Relaxed structures: amorphous SiO2/HfO2 with an oxide layer of 75% W and 25% La

Each slab has the added oxide between SiO2 below and HfO2 above. Learned potentials melted, quenched and relaxed it. DFT then relaxed only its middle, for up to 12 steps.

A slab (Hf24La2O117Si24W6), relaxed in r2SCAN:
173
Lattice="10.5 0 0 0 10.5 0 0 0 30" pbc="T T F"
O 7.79 6.24 5.027
O 10.41 6.859 5.017
O 4.939 6.402 5.078
O 6.233 4.165 5.252
O 9.533 4.225 5.357
O 2.525 7.428 5.402
O 0.733 9.463 5.388
O 2.498 0.951 5.567
O 7.831 2.153 5.649
Si 6.339 5.727 5.582
Si 9.263 5.832 5.609
O 10.414 1.648 5.673
Si 0.988 7.881 5.737
O 5.089 1.95 5.811
Si 1.001 0.464 6.015
Si 6.422 2.822 6.119
Si 9.294 2.764 6.083
Si 3.802 6.824 6.194
Si 3.625 1.691 6.478
O 2.949 3.075 6.965
O 3.467 5.588 7.227
O 6.349 5.993 7.189
O 9.305 6.053 7.234
O 4.55 7.909 7.159
O 0.857 7.606 7.34
O 0.977 0.293 7.62
O 1.061 4.887 7.576
O 3.947 0.714 7.712
O 9.174 3.035 7.706
O 6.599 3.22 7.706
O 7.126 8.416 7.663
Si 2.572 4.368 7.839
Si 5.906 7.375 7.894
Si 0.24 6.236 7.969
O 9.079 9.995 8.352
O 6.504 0.295 8.457
Si 7.905 3.385 8.683
Si 7.565 9.588 8.682
Si 4.972 0.545 8.923
Si 0.056 10.415 8.874
O 2.694 3.928 9.405
O 8.073 4.833 9.47
O 0.293 6.417 9.548
O 5.639 7.184 9.479
O 10.37 1.206 9.81
O 0.805 9.282 9.759
O 4.48 9.76 9.784
O 4.876 1.833 9.888
O 7.774 2.343 9.918
O 7.422 9.024 10.206
Si 6.436 7.825 10.727
Si 2.342 3.729 10.995
Si 8.159 5.298 11.056
Si 0.519 6.196 11.137
Si 1.172 9.123 11.335
Si 0.083 1.446 11.393
O 1.185 2.646 11.42
O 1.779 5.205 11.436
O 7.372 6.688 11.358
Si 4.208 9.562 11.367
Si 4.776 1.937 11.505
Si 7.727 2.516 11.54
O 9.664 5.48 11.612
O 2.761 8.93 11.598
O 3.702 3.152 11.743
O 0.59 7.678 11.817
O 5.44 8.545 11.845
O 7.589 4.075 11.916
O 0.612 0.01 12.023
O 4.223 0.511 12.091
O 9.131 1.838 12.054
O 6.303 1.939 12.088
O 4.739 5.736 12.489
W 4.166 5.608 14.102
O 7.479 6.113 14.134
O 2.393 5.92 14.16
La 6.866 8.329 14.579
O 8.012 3.487 14.854
O 4.575 4.045 14.895
O 4.936 6.912 15.092
O 10.367 8.088 15.318
W 8.172 5.094 15.43
O 9.934 5.436 15.514
O 2.497 8.341 15.519
O 5.178 9.385 15.676
Hf 1.299 6.591 15.834
O 8.3 9.654 15.895
O 1.7 4.399 16.271
O 7.906 7.258 16.577
W 3.94 8.456 16.618
W 9.428 8.588 16.784
O 7.008 4.999 16.924
La 5.169 3.45 17.121
O 2.982 6.652 17.18
O 0.204 2.132 17.379
O 0.256 7.042 17.511
O 2.961 2.118 17.585
W 1.512 3.323 17.648
O 10.369 9.864 17.631
O 7.083 2.033 17.748
O 3.463 9.65 17.771
O 5.192 7.525 17.93
Hf 7.054 6.653 18.412
O 8.806 7.946 18.737
O 3.001 4.335 18.797
O 0.567 4.485 18.803
Hf 10.374 0.84 19.107
O 5.465 5.188 19.061
Hf 3.69 6.334 19.053
O 8.342 10.484 19.079
O 5.639 0.006 19.167
O 5.069 2.353 19.217
O 8.496 5.395 19.241
W 6.997 1.317 19.341
Hf 10.303 6.434 19.34
O 1.672 10.226 19.47
Hf 3.246 1.228 19.579
O 1.386 2.253 19.69
O 8.974 2.292 19.669
O 1.782 6.747 19.789
O 6.833 7.877 20.254
O 3.787 7.95 20.361
Hf 1.863 4.083 20.601
Hf 8.639 9.083 20.616
Hf 5.157 3.861 20.683
Hf 8.556 3.975 20.693
Hf 1.841 8.699 20.698
Hf 5.358 9.175 20.678
O 6.875 2.568 20.765
O 10.369 7.923 20.789
O 10.149 0.002 21.038
O 3.4 2.675 21.007
O 10.426 4.948 21.14
O 3.554 5.233 21.117
O 3.586 10.379 21.128
O 6.884 4.998 21.243
O 7.031 10.38 21.228
O 1.707 3.946 22.791
O 5.205 3.945 22.791
O 8.706 3.945 22.792
O 1.704 9.195 22.792
O 5.206 9.195 22.794
O 8.706 9.196 22.794
O 1.707 1.221 22.987
O 5.209 1.22 22.986
O 8.706 1.219 22.991
O 1.709 6.471 22.984
O 5.206 6.47 22.987
O 8.707 6.469 22.99
Hf 3.457 0.107 23.276
Hf 6.956 0.106 23.28
Hf 10.457 0.106 23.278
Hf 3.457 5.356 23.276
Hf 6.955 5.357 23.276
Hf 10.458 5.357 23.275
Hf 1.708 2.693 24.374
Hf 5.207 2.691 24.374
Hf 8.707 2.692 24.376
Hf 1.708 7.941 24.374
Hf 5.206 7.941 24.376
Hf 8.708 7.941 24.377
O 3.456 3.984 24.747
O 6.953 3.983 24.746
O 10.457 3.983 24.745
O 3.453 9.235 24.746
O 10.457 9.231 24.749
O 3.458 1.544 24.8
O 6.956 1.544 24.805
O 10.457 1.544 24.801
O 3.457 6.794 24.803
O 6.955 6.795 24.8
O 10.46 6.791 24.8
O 6.956 9.234 24.752

A slab (Hf24La2O117Si24W6), relaxed in r2SCAN:
173
Lattice="10.5 0 0 0 10.5 0 0 0 31" pbc="T T F"
O 7.074 5.351 5.483
O 8.519 3.264 5.554
O 4.987 6.878 5.643
O 9.658 9.838 5.674
O 0.181 1.954 5.822
O 0.359 4.674 5.835
O 10.15 7.222 5.846
O 5.812 2.971 5.921
O 2.232 6.563 5.913
O 7.643 7.976 5.923
O 3.707 4.437 5.958
Si 6.57 6.749 6.133
Si 9.993 3.36 6.245
Si 7.146 3.866 6.151
Si 3.713 6.039 6.306
Si 0.732 6.16 6.414
Si 9.18 8.419 6.35
Si 0.029 0.477 6.474
O 3.584 1.677 6.566
Si 4.358 3.107 6.655
O 1.559 10.446 6.682
Si 2.772 0.63 7.524
O 6.54 6.491 7.722
O 7.267 3.893 7.776
O 9.779 0.637 7.918
O 9.819 3.483 7.857
O 3.912 6.239 7.91
O 0.684 6.24 8.044
O 9.44 8.628 7.969
O 3.672 9.899 8.126
O 4.418 3.445 8.225
Si 8.556 4.02 8.731
Si 5.299 6.483 8.733
O 2.139 1.494 8.753
Si 9.726 9.904 8.995
O 8.817 5.601 9.054
O 5.304 7.992 9.275
Si 10.36 5.974 9.408
Si 4.157 9.11 9.462
Si 4.475 3.936 9.739
O 5.436 5.267 9.804
O 0.659 10.132 9.845
O 8.55 3.226 10.13
O 8.564 10.061 10.138
Si 1.448 1.067 10.162
O 0.308 4.646 10.248
O 3 8.309 10.29
O 3.051 4.394 10.405
O 10.497 7.279 10.351
O 4.868 10.203 10.408
O 4.931 2.631 10.593
O 0.306 2.049 10.703
Si 9.977 3.397 10.915
O 2.651 1.209 11.274
Si 8.332 9.851 11.741
Si 4 2.026 11.799
Si 0.008 7.609 11.95
Si 3.06 7.825 11.861
Si 2.95 4.732 12.012
Si 5.202 9.961 11.978
O 3.521 6.274 12.119
O 6.773 9.535 12.079
O 9.411 8.765 12.24
O 1.526 8.017 12.395
O 9.7 3.707 12.467
O 4.198 8.797 12.538
O 4.872 0.922 12.641
O 3.664 3.385 12.666
O 1.536 4.768 12.732
O 8.665 0.635 12.75
O 9.966 6.337 12.757
Si 0.004 4.893 13.262
W 8.562 0.796 14.614
O 10.391 4.752 14.817
O 8.019 2.41 15.089
O 7.349 10.218 15.209
O 10.069 0.427 15.485
O 3.394 4.134 15.706
O 4.216 8.524 15.839
O 1.337 9.086 16.128
O 6.274 4.035 16.273
O 4.674 1.706 16.425
O 1.442 2.058 16.523
La 1.122 4.48 16.597
W 4.602 3.415 16.738
W 1.161 0.357 16.935
O 2.404 6.631 16.931
W 2.893 8.326 16.957
W 7.817 3.124 17.131
O 9.554 3.211 17.119
O 8.868 6.383 17.307
La 5.715 10.043 17.331
O 2.85 10.471 17.419
O 7.341 1.52 17.614
O 0.331 0.187 18.465
O 4.132 3.685 18.459
O 3.863 8.549 18.506
O 7.211 9.211 18.502
O 7.424 4.045 18.624
O 0.252 7.938 18.717
O 0.296 5.06 18.755
W 9.649 6.531 18.821
O 8.533 7.478 20.032
O 2.032 2.764 20.336
O 5.521 10.446 20.276
O 9.21 2.722 20.439
O 5.571 7.832 20.421
Hf 0.547 9.322 20.403
O 2.229 10.482 20.375
O 5.626 4.88 20.535
O 2.159 5.272 20.483
O 9.155 5.269 20.461
O 2.159 8.002 20.466
Hf 7.256 9.093 20.454
O 9.115 10.18 20.519
Hf 3.719 4.018 20.584
Hf 7.506 3.984 20.669
Hf 3.88 9.005 20.666
Hf 0.396 3.9 20.773
O 7.111 2.346 21.702
O 4.076 2.38 21.722
O 0.168 7.729 21.806
Hf 9.138 1.192 21.855
Hf 2.14 1.312 21.866
Hf 5.589 6.479 21.93
Hf 2.054 6.618 21.948
Hf 5.596 1.044 21.969
Hf 8.992 6.649 22.018
O 0.393 2.398 22.207
O 3.869 7.628 22.22
O 7.318 7.701 22.218
O 0.445 10.414 22.279
O 3.835 5.108 22.384
O 7.431 5.118 22.387
O 0.371 5.17 22.401
O 3.862 10.351 22.389
O 7.335 10.399 22.359
O 2.113 1.034 24.047
O 5.618 1.03 24.047
O 2.112 6.284 24.049
O 5.617 6.281 24.044
O 9.118 6.282 24.044
O 9.115 1.033 24.05
O 2.116 3.755 24.244
O 5.616 3.753 24.237
O 9.117 3.753 24.246
O 2.115 9.006 24.246
O 5.617 9.002 24.24
O 9.115 9.005 24.241
Hf 0.366 4.87 24.533
Hf 3.866 4.869 24.528
Hf 7.366 4.868 24.527
Hf 0.364 10.12 24.533
Hf 3.866 10.118 24.529
Hf 7.366 10.12 24.531
Hf 2.116 2.282 25.633
Hf 5.616 2.283 25.63
Hf 9.115 2.282 25.637
Hf 2.115 7.532 25.634
Hf 5.616 7.531 25.63
Hf 9.115 7.531 25.63
O 0.365 0.988 26.008
O 3.865 0.986 26.002
O 7.366 0.987 26.006
O 0.363 6.237 26.007
O 3.868 6.235 26.003
O 7.367 6.237 26
O 0.366 3.43 26.06
O 3.867 3.428 26.055
O 7.362 3.43 26.057
O 0.363 8.68 26.058
O 3.866 8.677 26.057
O 7.364 8.679 26.058

A slab (Hf24La2O117Si24W6), relaxed in r2SCAN:
173
Lattice="10.5 0 0 0 10.5 0 0 0 30" pbc="T T F"
O 1.726 0.815 5.124
O 8.563 4.352 5.178
O 9.904 9.843 5.245
O 4.494 1.259 5.323
O 8.873 7.211 5.257
O 7.326 1.817 5.448
O 9.898 2.016 5.482
O 2.766 3.223 5.505
O 5.592 3.574 5.729
Si 0.227 0.651 5.786
Si 2.967 1.622 5.816
Si 8.208 5.837 5.833
O 6.58 5.995 5.786
Si 8.563 2.838 5.863
Si 5.797 2.002 5.991
O 1.761 5.754 6.01
Si 9.53 8.482 6.073
Si 2.728 4.519 6.459
Si 5.654 4.928 6.594
O 0.451 7.987 6.627
O 4.114 5.325 6.72
Si 1.43 6.865 7.161
O 8.553 8.902 7.286
O 0.432 0.506 7.402
O 2.876 1.287 7.41
O 8.64 5.703 7.404
O 8.455 3.114 7.477
O 5.712 1.647 7.561
O 2.737 7.598 7.791
O 2.188 3.916 7.874
O 6.353 4.644 8.041
Si 7.969 4.474 8.251
Si 1.719 0.686 8.385
O 0.811 6.047 8.413
O 6.681 10.021 8.704
Si 8.082 9.222 8.783
Si 6.003 0.95 8.966
O 2.026 9.786 9.109
Si 2.68 8.319 9.261
Si 2.435 3.451 9.4
O 7.452 7.735 9.357
O 1.71 1.96 9.46
O 4.608 0.811 9.814
O 7.042 1.854 9.82
O 4.012 3.725 9.799
O 8.483 4.516 9.78
O 9.2 9.694 9.793
Si 1.011 5.99 9.984
O 4.048 8.364 10.071
O 1.607 4.539 10.345
O 1.736 7.432 10.302
O 5.463 6.021 10.352
Si 6.642 7.133 10.616
O 10.161 6.254 10.835
Si 4.889 4.585 10.935
Si 8.842 5.326 11.145
O 6.283 3.812 11.35
Si 4.324 0.937 11.421
Si 6.886 2.309 11.367
O 7.752 6.412 11.571
O 6.067 8.335 11.55
Si 4.466 8.538 11.65
La 10.153 8.83 11.66
O 0.938 0.106 11.809
O 3.029 1.875 11.775
O 5.742 1.39 12.047
O 8.307 2.104 12.114
O 3.992 10.008 12.075
O 3.93 4.711 12.203
O 9.248 4.45 12.409
Si 1.615 1.34 12.51
O 0.516 2.582 12.579
O 3.85 7.537 12.755
Si 9.455 2.929 12.935
O 0.963 8.697 13.808
O 8.873 8.669 13.752
O 2.185 1.243 14.024
La 3.093 3.965 14.082
O 4.98 2.414 14.295
O 9.184 2.812 14.51
O 5.08 5.741 14.594
W 4.044 7.128 14.616
O 2.424 6.312 14.758
O 4.819 8.77 14.992
W 10.149 8.848 14.976
O 10.469 0.098 15.476
Hf 1.828 0.675 15.905
O 1.479 2.904 15.949
W 5.281 2.047 15.96
O 6.469 0.553 16.094
O 0.093 7.476 16.058
O 3.934 0.639 16.176
O 6.711 3.194 16.244
Hf 8.662 3.121 16.395
O 8.58 9.248 16.534
O 3.989 3.175 16.649
O 9.391 5.005 16.591
O 3.823 7.287 16.645
O 2.186 9.247 16.68
Hf 4.322 9.26 16.945
O 2.226 5.168 17.214
Hf 1.827 7.214 17.215
O 8.487 1.446 17.506
W 7.508 10.203 17.528
W 2.125 3.448 17.612
O 1.809 1.414 17.788
O 6.147 9.01 17.82
W 9.055 5.557 18.329
O 7.713 6.586 18.287
O 8.353 3.784 18.447
O 0.084 6.711 18.508
O 6.084 1.021 18.621
O 0.603 3.622 18.633
O 3.815 10.058 18.9
O 3.169 3.025 19.138
O 2.593 7.178 19.077
O 8.181 10.154 19.286
Hf 7.497 2.198 19.465
Hf 2.377 0.806 19.583
O 0.759 10.15 19.614
O 6.18 3.611 19.967
O 9.427 5.239 20.237
Hf 5.351 10.451 20.325
O 9.265 1.935 20.509
Hf 0.127 3.46 20.638
Hf 0.357 6.948 20.555
Hf 4.47 3.388 20.749
O 5.101 8.505 20.746
Hf 9.711 10.272 20.686
Hf 3.634 7.179 20.771
O 3.993 1.286 20.877
O 4.071 5.27 20.914
O 9.495 8.336 20.907
O 6.755 1.265 21.15
O 1.4 1.882 21.066
O 1.318 5.11 21.147
O 1.848 8.208 21.213
O 0.183 3.291 22.735
O 5.432 3.292 22.741
O 0.181 6.793 22.737
O 5.43 6.794 22.742
O 0.18 10.291 22.736
O 5.429 10.292 22.742
O 2.711 3.292 22.935
O 7.96 3.293 22.939
O 2.709 6.792 22.936
O 7.958 6.795 22.939
O 2.708 10.293 22.936
O 7.957 10.293 22.939
Hf 1.597 1.543 23.219
Hf 6.846 1.543 23.227
Hf 1.598 5.041 23.22
Hf 6.848 5.043 23.226
Hf 1.596 8.542 23.22
Hf 6.844 8.544 23.229
Hf 4.183 3.291 24.326
Hf 9.435 3.292 24.323
Hf 4.181 6.791 24.326
Hf 9.434 6.793 24.323
Hf 4.18 10.292 24.326
Hf 9.433 10.292 24.323
O 0.228 1.543 24.691
O 3.036 1.543 24.749
O 5.477 1.542 24.699
O 0.229 5.04 24.691
O 3.037 5.042 24.75
O 5.478 5.042 24.696
O 0.228 8.543 24.694
O 3.036 8.542 24.748
O 5.476 8.542 24.701
O 8.288 1.543 24.752
O 8.29 5.045 24.751
O 8.289 8.544 24.752

A slab (Hf24La2O117Si24W6), relaxed in r2SCAN:
173
Lattice="10.5 0 0 0 10.5 0 0 0 30" pbc="T T F"
O 9.453 1.031 5.095
O 2.692 1.472 5.107
O 0.976 9.902 5.087
O 3.265 4.152 5.329
O 9.105 8.671 5.293
O 3.424 9.337 5.28
O 4.354 6.725 5.353
O 8.498 3.562 5.476
Si 9.963 10.041 5.606
O 0.69 3.065 5.725
Si 2.359 10.477 5.702
O 5.934 4.643 5.764
O 8.193 6.123 5.82
Si 9.647 2.476 5.889
Si 2.338 2.895 5.857
Si 4.397 5.188 5.968
Si 4.208 8.184 6.1
Si 7.524 4.675 6.204
Si 8.807 7.499 6.426
O 5.645 8.907 6.378
O 9.979 10.101 7.228
O 2.252 0.192 7.334
O 10.143 7.243 7.29
O 2.799 2.696 7.414
O 9.347 2.107 7.452
O 3.961 5.355 7.536
O 3.351 7.867 7.453
O 7.769 8.031 7.533
O 7.481 0.161 7.58
Si 6.704 9.219 7.563
O 7.533 4.379 7.791
Si 9.003 0.622 8.01
Si 2.952 1.328 8.278
Si 3.072 6.487 8.288
O 1.5 6.109 8.421
O 4.458 0.77 8.542
Si 0.207 6.966 8.748
O 5.956 9.113 8.981
Si 7.247 4.331 9.386
O 9.164 0.285 9.563
O 2.057 1.637 9.619
O 9.707 6.059 9.609
O 0.681 8.21 9.649
Si 5.115 10.289 9.68
O 6.208 3.161 9.792
O 3.652 6.79 9.758
O 6.696 5.74 10.031
O 8.606 3.837 10.1
O 0.798 4.004 10.2
Si 9.881 4.724 10.515
O 3.981 9.476 10.488
O 6.09 0.657 10.636
Si 1.202 2.509 10.702
Si 3.828 7.91 10.904
Si 5.863 2.209 11.048
Si 9.747 0.4 11.075
O 10.27 1.916 11.125
Si 0.921 8.468 11.239
O 4.275 2.354 11.264
O 0.605 10.038 11.376
Si 6.466 6.396 11.509
O 5.208 7.425 11.636
O 2.412 7.981 11.717
O 1.93 2.605 12.133
O 9.713 5.161 12.062
O 7.822 7.061 12.082
O 8.62 0.104 12.164
O 10.37 7.688 12.153
O 6.563 2.521 12.497
O 6.136 5.167 12.538
Si 3.426 2.449 12.63
Si 9.288 6.615 12.68
O 3.954 3.774 13.42
O 3.67 1.244 13.666
W 6.15 3.946 13.922
La 7.864 0.676 14.092
O 9.367 6.558 14.271
O 7.749 4.052 14.528
O 1.596 4.414 14.507
O 0.014 0.28 14.55
O 5.62 10.163 14.704
O 5.787 2.262 14.934
O 5.15 4.906 15.142
W 3.215 4.346 15.271
W 4.571 0.891 15.367
O 2.837 0.013 15.706
La 0.279 5.965 15.83
W 1.049 10.154 15.811
O 0.928 8.401 15.863
O 3.359 2.779 16.074
O 8.17 9.589 16.062
O 8.253 1.861 16.256
O 2.792 5.616 16.428
O 5.042 0.722 17.127
O 0.425 0.401 17.312
O 9.671 4.126 17.322
O 6.761 4.031 17.411
O 9.418 7.453 17.429
W 8.207 3.02 17.538
O 6.589 7.716 17.534
W 8.086 8.686 17.54
O 7.079 9.767 18.899
O 6.955 2.234 19.011
O 9.387 2.28 18.985
O 4.277 5.771 19.027
O 9.408 9.311 18.999
O 4.357 2.405 19.131
O 1.439 5.811 19.055
O 4.438 9.242 19.119
Hf 5.363 0.591 19.198
O 1.425 2.331 19.215
O 1.456 9.265 19.233
O 9.543 5.798 19.349
Hf 0.309 0.551 19.402
Hf 0.18 4.09 19.449
Hf 5.47 4.111 19.407
O 6.753 5.797 19.37
Hf 5.408 7.42 19.371
Hf 0.142 7.537 19.482
Hf 2.887 2.341 20.637
Hf 2.807 5.797 20.594
Hf 2.909 9.29 20.639
O 3.958 0.567 20.747
Hf 8.085 2.24 20.728
Hf 8.138 5.808 20.737
Hf 8.066 9.416 20.706
O 9.298 0.566 20.867
O 9.22 3.954 20.895
O 3.968 4.111 20.888
O 3.933 7.501 20.859
O 9.191 7.668 20.912
O 6.645 7.756 21.014
O 1.478 0.559 21.104
O 6.667 0.579 21.077
O 6.668 3.929 21.093
O 1.425 4.115 21.096
O 1.402 7.494 21.11
O 2.567 2.321 22.781
O 7.817 2.32 22.782
O 2.566 5.815 22.779
O 7.816 5.817 22.784
O 2.565 9.32 22.776
O 7.814 9.318 22.781
O 0.038 2.323 22.977
O 5.288 2.316 22.97
O 0.037 5.819 22.975
O 5.288 5.813 22.975
O 0.037 9.32 22.977
O 5.287 9.314 22.973
Hf 1.153 0.571 23.263
Hf 6.404 0.566 23.263
Hf 1.156 4.071 23.265
Hf 6.406 4.065 23.264
Hf 1.151 7.569 23.26
Hf 6.402 7.564 23.264
Hf 3.82 2.314 24.364
Hf 9.069 2.32 24.368
Hf 3.817 5.812 24.364
Hf 9.069 5.817 24.368
Hf 3.815 9.314 24.362
Hf 9.065 9.318 24.367
O 2.522 0.566 24.736
O 7.772 0.568 24.739
O 2.525 4.069 24.74
O 7.774 4.068 24.74
O 2.521 7.57 24.732
O 7.771 7.571 24.739
O 4.964 0.565 24.786
O 10.214 0.57 24.788
O 4.967 4.061 24.789
O 10.217 4.071 24.793
O 4.962 7.563 24.788
O 10.213 7.567 24.789

A slab (Hf24La2O117Si24W6), relaxed in r2SCAN:
173
Lattice="10.5 0 0 0 10.5 0 0 0 31" pbc="T T F"
O 9.097 1.572 5.494
O 8.231 4.339 5.583
O 7.171 6.848 5.584
O 8.261 9.441 5.64
O 0.413 10.182 5.883
Si 9.341 0.075 6.145
O 3.192 10.084 6.235
Si 8.939 3.014 6.286
O 5.529 4.785 6.255
Si 7.1 5.345 6.265
Si 7.196 8.347 6.272
O 5.653 8.899 6.29
O 5.599 0.946 6.468
O 2.897 3.779 6.707
O 10.487 3.394 6.797
Si 4.717 10.113 6.855
Si 1.708 10.411 6.867
O 1.726 1.472 7.306
O 7.702 2.66 7.31
Si 4.393 4.19 7.313
Si 1.526 3.075 7.371
Si 6.295 1.896 7.607
O 9.164 0.213 7.763
O 7.541 5.536 7.824
O 7.702 8.119 7.801
O 5.116 2.912 8.009
O 1.435 9.415 8.123
O 4.138 5.215 8.546
O 4.487 10.1 8.464
O 6.744 0.899 8.798
Si 7.386 6.855 8.768
O 1.603 3.578 8.904
Si 8.28 0.438 9.083
O 5.848 6.997 9.267
Si 1.539 9.547 9.745
O 9.18 1.554 9.824
Si 4.872 5.834 9.861
Si 4.344 9.918 10.045
O 8.333 6.758 10.05
O 8.1 9.716 10.126
O 2.997 9.022 10.233
O 1.465 0.58 10.326
Si 1.428 3.873 10.45
O 7.961 3.729 10.481
O 0.426 8.629 10.487
O 4.036 0.859 10.732
O 5.568 4.624 10.668
O 1.699 5.408 10.816
O 5.561 9.198 10.77
Si 9.119 2.707 10.935
O 10.483 3.539 10.999
O 3.941 6.577 10.955
Si 2.584 1.257 11.329
O 2.442 2.901 11.307
Si 7.029 9.55 11.349
Si 6.839 4.174 11.574
Si 8.224 6.822 11.674
Si 2.683 6.163 11.874
Si 0.373 8.017 11.986
O 7.543 8.226 12.149
O 6.813 0.408 12.162
O 9.782 6.855 12.16
O 7.423 5.56 12.264
O 8.944 2.137 12.427
O 1.888 7.532 12.395
O 6.604 2.933 12.543
O 2.401 0.871 12.879
Si 7.55 1.546 13.111
O 0.11 9.167 13.102
O 2.954 5.284 13.159
O 8.541 0.265 13.884
La 2.303 3.326 13.984
O 4.395 2.658 14.307
Si 9.693 9.825 14.316
La 2.52 9.501 14.353
O 6.834 1.753 14.625
O 4.444 0.014 15.027
O 0.49 0.096 15.034
O 0.136 3.006 15.18
O 7.895 4.289 15.43
O 9.329 8.663 15.376
W 5.218 1.57 15.453
O 2.736 7.432 15.659
O 2.24 1.571 16.126
W 0.372 1.639 16.232
O 2.759 4.441 16.449
O 9.176 0.998 16.638
O 8.162 6.771 16.656
O 6.4 0.601 16.814
O 4.646 2.424 16.966
W 7.854 4.935 17.016
W 2.656 6.196 16.957
W 9.075 8.301 17.247
O 6.182 5.186 17.666
O 1.056 6.285 17.651
O 0.113 9.225 17.683
O 7.66 2.835 17.752
O 7.856 9.411 17.783
W 7.721 1.087 17.904
O 0.662 2.253 17.933
O 9.422 4.909 17.909
Hf 2.835 2.747 18.011
O 3.827 6.51 18.245
O 9.383 7.443 18.914
O 3.497 1.325 19.229
O 9.068 0.743 19.302
O 4.063 3.863 19.331
O 6.575 0.861 19.462
O 1.558 3.88 19.473
Hf 5.415 5.661 19.605
Hf 10.483 5.701 19.625
O 6.46 7.293 19.567
O 1.127 0.398 19.834
O 1.279 7.484 19.842
Hf 0.13 9.144 19.843
O 6.555 3.928 19.902
Hf 10.496 2.178 20.087
Hf 5.23 2.321 20.09
O 9.573 3.925 20.069
O 3.664 9.269 20.933
O 3.802 5.892 20.971
O 8.988 6.021 21.035
O 8.974 9.178 20.956
Hf 2.675 0.481 21.149
Hf 7.584 7.56 21.147
Hf 7.777 0.429 21.19
Hf 2.67 4.1 21.174
Hf 7.992 4.078 21.286
Hf 2.669 7.604 21.263
O 9.016 2.051 21.495
O 3.835 2.291 21.526
O 1.292 2.305 21.63
O 1.246 5.576 21.579
O 6.487 2.131 21.699
O 6.506 5.732 21.662
O 1.225 9.226 21.695
O 6.57 9.305 21.71
O 2.41 0.481 23.307
O 7.662 0.489 23.313
O 2.413 3.985 23.308
O 7.663 3.979 23.313
O 2.412 7.483 23.312
O 7.662 7.483 23.312
O 5.134 0.484 23.503
O 10.383 0.483 23.502
O 5.135 3.982 23.506
O 10.385 3.984 23.504
O 5.135 7.483 23.507
O 10.383 7.484 23.506
Hf 0.999 2.234 23.788
Hf 6.252 2.233 23.799
Hf 1 5.734 23.794
Hf 6.249 5.732 23.796
Hf 0.999 9.234 23.792
Hf 6.249 9.235 23.794
Hf 3.663 0.482 24.892
Hf 8.915 0.483 24.897
Hf 3.662 3.981 24.895
Hf 8.915 3.982 24.897
Hf 3.664 7.482 24.896
Hf 8.914 7.483 24.896
O 2.369 2.234 25.262
O 4.81 2.231 25.321
O 7.62 2.236 25.276
O 10.063 2.232 25.317
O 2.369 5.734 25.269
O 4.81 5.732 25.32
O 7.62 5.734 25.269
O 10.061 5.733 25.32
O 2.369 9.237 25.267
O 4.81 9.233 25.318
O 7.619 9.237 25.267
O 10.061 9.233 25.32
